Relaxed structures from a DFT study of W(CH3)5 adsorbed on W(110)

They can include metastable forms and reference structures, such as a clean host or a free molecule. Learned potentials proposed many of the starting structures, and made any amorphous part.

A slab (C5H15W65), relaxed in rev-vdW-DF2 with the first 32 atoms held:
85
Lattice="10.9878 0 0 -3.6626 10.3594 0 0 0 25" pbc="T T F"
W 0 0 6
W 2.747 0 6
W 5.494 0 6
W 8.241 0 6
W -0.916 2.59 6
W 1.831 2.59 6
W 4.578 2.59 6
W 7.325 2.59 6
W -1.831 5.18 6
W 0.916 5.18 6
W 3.663 5.18 6
W 6.41 5.18 6
W -2.747 7.769 6
W 0 7.769 6
W 2.747 7.769 6
W 5.494 7.769 6
W 0.916 1.295 8.243
W 3.663 1.295 8.243
W 6.41 1.295 8.243
W 9.156 1.295 8.243
W 0 3.885 8.243
W 2.747 3.885 8.243
W 5.494 3.885 8.243
W 8.241 3.885 8.243
W -0.916 6.475 8.243
W 1.831 6.475 8.243
W 4.578 6.475 8.243
W 7.325 6.475 8.243
W -1.831 9.064 8.243
W 0.916 9.064 8.243
W 3.663 9.064 8.243
W 6.41 9.064 8.243
W 0 0 10.512
W 5.495 0 10.464
W 8.231 0.016 10.509
W -0.903 2.582 10.491
W 1.847 2.571 10.492
W 4.598 2.579 10.488
W 7.351 2.611 10.466
W -1.831 5.18 10.497
W 0.922 5.168 10.477
W 3.662 5.18 10.479
W 6.403 5.192 10.477
W -0.025 7.75 10.467
W 2.728 7.781 10.489
W 5.479 7.788 10.493
W 8.229 7.778 10.492
W -0.905 10.343 10.508
W 2.75 3.896 12.635
W 5.506 3.945 12.623
W 8.248 3.928 12.613
W -0.924 6.433 12.613
W 1.817 6.415 12.622
W 4.574 6.462 12.636
W 0.916 1.295 12.656
W 6.445 1.349 12.697
W 9.154 1.269 12.721
W 0.015 3.859 12.66
W 7.309 6.499 12.661
W 0.883 9.014 12.698
W -1.829 9.088 12.72
W 6.408 9.063 12.657
W 3.73 1.324 12.794
W 3.593 9.03 12.796
H 3.115 2.124 14.507
H 4.141 8.19 14.52
W 5.501 0.015 14.719
C 7.472 1.519 14.697
C -0.107 8.841 14.714
H 8.578 1.214 14.793
H -1.212 9.135 14.818
H 7.394 2.538 15.109
H -0.019 7.815 15.105
C 3.843 1.492 15.181
C 3.455 8.867 15.193
H 7.139 0.864 15.575
H 0.241 9.476 15.6
H 4.347 2.319 15.705
H 2.918 8.069 15.733
H 3.103 1.044 15.864
H 4.216 9.293 15.866
C 5.509 0.116 16.992
H 5.708 1.151 17.319
H 0.874 10.206 17.436
H 2.6 9.827 17.464

A slab (C5H15W65), relaxed in rev-vdW-DF2 with the first 32 atoms held:
85
Lattice="10.9878 0 0 -3.6626 10.3594 0 0 0 25" pbc="T T F"
W 0 0 6
W 2.747 0 6
W 5.494 0 6
W 8.241 0 6
W -0.916 2.59 6
W 1.831 2.59 6
W 4.578 2.59 6
W 7.325 2.59 6
W -1.831 5.18 6
W 0.916 5.18 6
W 3.663 5.18 6
W 6.41 5.18 6
W -2.747 7.769 6
W 0 7.769 6
W 2.747 7.769 6
W 5.494 7.769 6
W 0.916 1.295 8.243
W 3.663 1.295 8.243
W 6.41 1.295 8.243
W 9.156 1.295 8.243
W 0 3.885 8.243
W 2.747 3.885 8.243
W 5.494 3.885 8.243
W 8.241 3.885 8.243
W -0.916 6.475 8.243
W 1.831 6.475 8.243
W 4.578 6.475 8.243
W 7.325 6.475 8.243
W -1.831 9.064 8.243
W 0.916 9.064 8.243
W 3.663 9.064 8.243
W 6.41 9.064 8.243
W 2.722 0.017 10.498
W 5.485 0.001 10.491
W 10.97 0.011 10.505
W 1.815 2.601 10.5
W 4.576 2.59 10.485
W 7.338 2.58 10.501
W 10.069 2.592 10.513
W -1.814 5.168 10.499
W 0.922 5.189 10.476
W 3.677 5.178 10.476
W 6.435 5.166 10.489
W -2.746 7.771 10.481
W -0.011 7.785 10.477
W 2.727 7.76 10.477
W 5.495 7.764 10.485
W 4.563 10.332 10.461
W 6.343 1.315 12.643
W 2.798 3.904 12.625
W 5.505 3.88 12.642
W -0.92 6.544 12.62
W 1.856 6.516 12.607
W 4.599 6.451 12.636
W 7.326 6.471 12.636
W -1.846 9.079 12.644
W 9.103 1.249 12.72
W 3.646 1.306 12.652
W 0.049 3.955 12.736
W 6.427 9.008 12.653
W 0.913 9.096 12.659
W 3.639 9.069 12.654
W 0.863 1.346 12.85
W 8.294 3.845 12.851
C 5.104 9.726 14.343
H 0.816 4.931 14.4
H 1.685 0.874 14.62
H 7.548 4.565 14.556
H 4.153 9.255 14.747
H 8.748 0.385 14.823
W 9.975 2.536 14.804
H 5.936 9.178 14.865
C 0.22 4.275 15.137
C 8.189 3.854 15.239
C 0.761 1.218 15.252
H 0.437 0.267 15.699
H 7.394 3.282 15.736
H -0.385 5.013 15.687
H 1.024 3.889 15.787
H 8.56 4.621 15.941
H 1.314 1.784 16.024
C 9.246 1.632 16.672
H 8.154 1.542 16.773
H 9.711 0.683 16.975
H 9.562 2.406 17.405

A slab (C5H15W65), relaxed in rev-vdW-DF2 with the first 32 atoms held:
85
Lattice="10.9878 0 0 -3.6626 10.3594 0 0 0 25" pbc="T T F"
W 0 0 6
W 2.747 0 6
W 5.494 0 6
W 8.241 0 6
W -0.916 2.59 6
W 1.831 2.59 6
W 4.578 2.59 6
W 7.325 2.59 6
W -1.831 5.18 6
W 0.916 5.18 6
W 3.663 5.18 6
W 6.41 5.18 6
W -2.747 7.769 6
W 0 7.769 6
W 2.747 7.769 6
W 5.494 7.769 6
W 0.916 1.295 8.243
W 3.663 1.295 8.243
W 6.41 1.295 8.243
W 9.156 1.295 8.243
W 0 3.885 8.243
W 2.747 3.885 8.243
W 5.494 3.885 8.243
W 8.241 3.885 8.243
W -0.916 6.475 8.243
W 1.831 6.475 8.243
W 4.578 6.475 8.243
W 7.325 6.475 8.243
W -1.831 9.064 8.243
W 0.916 9.064 8.243
W 3.663 9.064 8.243
W 6.41 9.064 8.243
W 5.485 0.004 10.51
W 8.231 0.016 10.491
W -0.905 2.589 10.477
W 1.846 2.582 10.491
W 4.595 2.591 10.484
W 7.339 2.601 10.474
W -1.827 5.177 10.495
W 0.937 5.168 10.494
W 3.659 5.184 10.484
W 6.409 5.189 10.483
W -0.007 7.758 10.483
W 2.726 7.79 10.508
W 5.477 7.784 10.492
W 8.223 7.767 10.484
W -0.906 10.32 10.479
W 7.324 10.355 10.486
W 0.89 1.292 12.633
W 9.192 1.301 12.637
W 5.537 3.949 12.613
W 8.268 3.908 12.623
W -0.92 6.426 12.619
W 4.581 6.472 12.644
W 3.643 1.327 12.7
W 0.013 3.865 12.664
W 2.749 3.879 12.724
W 1.831 6.408 12.65
W 7.318 6.485 12.653
W 3.63 9.045 12.713
W -1.849 9.081 12.663
W 6.378 9.062 12.659
W 6.431 1.372 12.754
W 0.88 9.048 12.834
H 7.559 1.825 14.434
C 3.335 2.285 14.727
H 3.476 8.502 14.701
C 2.334 8.65 14.702
H -1.695 9.031 14.692
C -0.54 9.012 14.675
W 4.951 0.412 14.805
H 3.366 3.434 14.753
H 1.969 7.687 15.107
C 6.821 1.403 15.234
H 2.428 2.008 15.285
H -0.314 8.105 15.259
H -0.445 9.87 15.423
H 4.189 2.194 15.493
H 2.274 9.299 15.655
H 7.482 0.706 15.779
H 6.662 2.31 15.844
C 4.57 0.417 17.027
H 3.547 0.742 17.285
H 1.025 9.767 17.462
H 5.265 1.084 17.56

A slab (C5H15W65), relaxed in rev-vdW-DF2 with the first 32 atoms held:
85
Lattice="10.9878 0 0 -3.6626 10.3594 0 0 0 25" pbc="T T F"
W 0 0 6
W 2.747 0 6
W 5.494 0 6
W 8.241 0 6
W -0.916 2.59 6
W 1.831 2.59 6
W 4.578 2.59 6
W 7.325 2.59 6
W -1.831 5.18 6
W 0.916 5.18 6
W 3.663 5.18 6
W 6.41 5.18 6
W -2.747 7.769 6
W 0 7.769 6
W 2.747 7.769 6
W 5.494 7.769 6
W 0.916 1.295 8.243
W 3.663 1.295 8.243
W 6.41 1.295 8.243
W 9.156 1.295 8.243
W 0 3.885 8.243
W 2.747 3.885 8.243
W 5.494 3.885 8.243
W 8.241 3.885 8.243
W -0.916 6.475 8.243
W 1.831 6.475 8.243
W 4.578 6.475 8.243
W 7.325 6.475 8.243
W -1.831 9.064 8.243
W 0.916 9.064 8.243
W 3.663 9.064 8.243
W 6.41 9.064 8.243
W 2.739 0.004 10.476
W 8.214 0.011 10.511
W 10.971 0.008 10.486
W 1.833 2.588 10.478
W 4.601 2.578 10.496
W 7.335 2.587 10.517
W 10.059 2.606 10.495
W -1.826 5.191 10.479
W 0.921 5.179 10.485
W 3.675 5.175 10.488
W 6.428 5.183 10.485
W -2.751 7.779 10.48
W -0.004 7.767 10.494
W 2.752 7.76 10.485
W 5.488 7.773 10.488
W 1.824 10.345 10.476
W 0.962 1.307 12.636
W 0.023 3.92 12.639
W 2.71 3.907 12.635
W -0.911 6.488 12.629
W 7.309 6.502 12.629
W 0.867 9.028 12.617
W 6.413 9.058 12.634
W 3.617 1.28 12.655
W 5.474 3.85 12.693
W 4.574 6.445 12.653
W 1.834 6.472 12.658
W 3.686 9.048 12.68
W -1.851 9.075 12.654
W 6.361 1.233 12.796
W 9.201 1.329 12.777
W 8.281 3.904 12.778
H 10.29 0.967 14.419
H 8.217 5.138 14.442
C 5.211 2.415 14.552
H 4.77 3.495 14.571
H 3.515 9.19 14.71
C 3.008 10.225 14.665
W 7.603 2.244 14.833
H 4.329 1.82 14.904
C 9.517 1.362 15.226
C 7.896 4.33 15.225
H 2.033 10.051 15.15
H 7.306 0.301 15.497
H 5.769 2.438 15.57
H 6.984 4.786 15.647
H 10.143 2.12 15.727
H 9.441 0.47 15.868
H 8.725 4.412 15.952
C 7.415 2.125 17.089
H 7.12 1.135 17.475
H 8.387 2.373 17.543
H 6.686 2.85 17.492

A slab (C5H15W65), relaxed in rev-vdW-DF2 with the first 32 atoms held:
85
Lattice="10.9878 0 0 -3.6626 10.3594 0 0 0 25" pbc="T T F"
W 0 0 6
W 2.747 0 6
W 5.494 0 6
W 8.241 0 6
W -0.916 2.59 6
W 1.831 2.59 6
W 4.578 2.59 6
W 7.325 2.59 6
W -1.831 5.18 6
W 0.916 5.18 6
W 3.663 5.18 6
W 6.41 5.18 6
W -2.747 7.769 6
W 0 7.769 6
W 2.747 7.769 6
W 5.494 7.769 6
W 0.916 1.295 8.243
W 3.663 1.295 8.243
W 6.41 1.295 8.243
W 9.156 1.295 8.243
W 0 3.885 8.243
W 2.747 3.885 8.243
W 5.494 3.885 8.243
W 8.241 3.885 8.243
W -0.916 6.475 8.243
W 1.831 6.475 8.243
W 4.578 6.475 8.243
W 7.325 6.475 8.243
W -1.831 9.064 8.243
W 0.916 9.064 8.243
W 3.663 9.064 8.243
W 6.41 9.064 8.243
W 5.475 0.014 10.492
W 8.232 0.014 10.487
W 10.977 0.004 10.488
W -0.916 2.594 10.506
W 1.845 2.567 10.512
W 4.566 2.584 10.487
W 7.324 2.615 10.491
W -1.819 5.176 10.491
W 0.93 5.161 10.496
W 3.679 5.167 10.49
W 6.432 5.196 10.466
W -2.747 7.768 10.495
W 0.006 7.757 10.475
W 2.741 7.77 10.478
W 5.49 7.777 10.48
W -0.931 10.339 10.473
W 1.831 6.516 12.64
W 4.61 6.52 12.622
W 7.338 6.5 12.619
W -1.849 9.02 12.619
W 3.706 9.034 12.626
W 0.914 1.324 12.699
W 6.375 1.258 12.703
W 9.126 1.284 12.659
W -0.01 3.889 12.654
W 5.526 3.941 12.707
W 8.227 3.856 12.721
W -0.898 6.457 12.657
W 0.908 9.023 12.661
W 6.411 9.082 12.663
W 3.62 1.229 12.765
W 2.806 3.939 12.784
C 5.209 0.43 14.515
H 2.37 4.909 14.487
H 6.357 0.303 14.573
C 2.383 1.236 14.71
W 4.401 2.686 14.745
C 6.502 3.956 14.744
H 1.258 1.467 14.753
H 7.602 3.653 14.827
H 1.184 9.764 14.82
H 2.501 0.273 15.232
C 3.112 4.368 15.234
H 6.417 4.937 15.239
H 4.994 0.958 15.523
H 2.627 2.015 15.506
H 6.178 3.186 15.55
H 3.691 5.241 15.582
H 2.387 4.082 16.017
C 4.525 2.552 17.016
H 5.339 1.917 17.407
H 4.685 3.564 17.421
H 3.591 2.171 17.463
